Relaxed structures: MgHf2N3I

In MgHf2N3I, one Mg atom in 4 was replaced by Cu, Zn or Bi. All runs used one cell of 28 atoms, in which the atoms and the lattice relaxed.

Cu substituting for Mg in MgHf2N3I (P4/mmm), 1 in 4, relaxed in PBE (VASP):
{"group": "I4/mmm", "cell": {"a": 6.326, "c": 21.441}, "sites": [["Cu", "2b", 0, 0, 0.5], ["Hf", "16m", 0.2481, 0.2481, 0.4028], ["I", "8f", 0.25, 0.25, 0.25], ["Mg", "2a", 0, 0, 0], ["Mg", "4c", 0, 0.5, 0], ["N", "4e", 0, 0, 0.1043], ["N", "4e", 0, 0, 0.3906], ["N", "8g", 0, 0.5, 0.1007], ["N", "8h", 0.2431, 0.2431, 0]]}

Zn substituting for Mg in MgHf2N3I (P4/mmm), 1 in 4, relaxed in PBE (VASP):
{"group": "I4/mmm", "cell": {"a": 6.34, "c": 21.196}, "sites": [["Hf", "16m", 0.2496, 0.2496, 0.4005], ["I", "8f", 0.25, 0.25, 0.25], ["Mg", "2a", 0, 0, 0], ["Mg", "4c", 0, 0.5, 0], ["N", "4e", 0, 0, 0.1036], ["N", "4e", 0, 0, 0.3938], ["N", "8g", 0, 0.5, 0.1029], ["N", "8h", 0.2476, 0.2476, 0], ["Zn", "2b", 0, 0, 0.5]]}

Bi substituting for Mg in MgHf2N3I (P4/mmm), 1 in 4, relaxed in PBE (VASP):
{"group": "I4/mmm", "cell": {"a": 6.419, "c": 21.131}, "sites": [["Bi", "2b", 0, 0, 0.5], ["Hf", "16m", 0.2459, 0.2459, 0.1036], ["I", "8f", 0.25, 0.25, 0.25], ["Mg", "2a", 0, 0, 0], ["Mg", "4c", 0, 0.5, 0], ["N", "4e", 0, 0, 0.1069], ["N", "4e", 0, 0, 0.3868], ["N", "8g", 0, 0.5, 0.1043], ["N", "8h", 0.237, 0.237, 0]]}
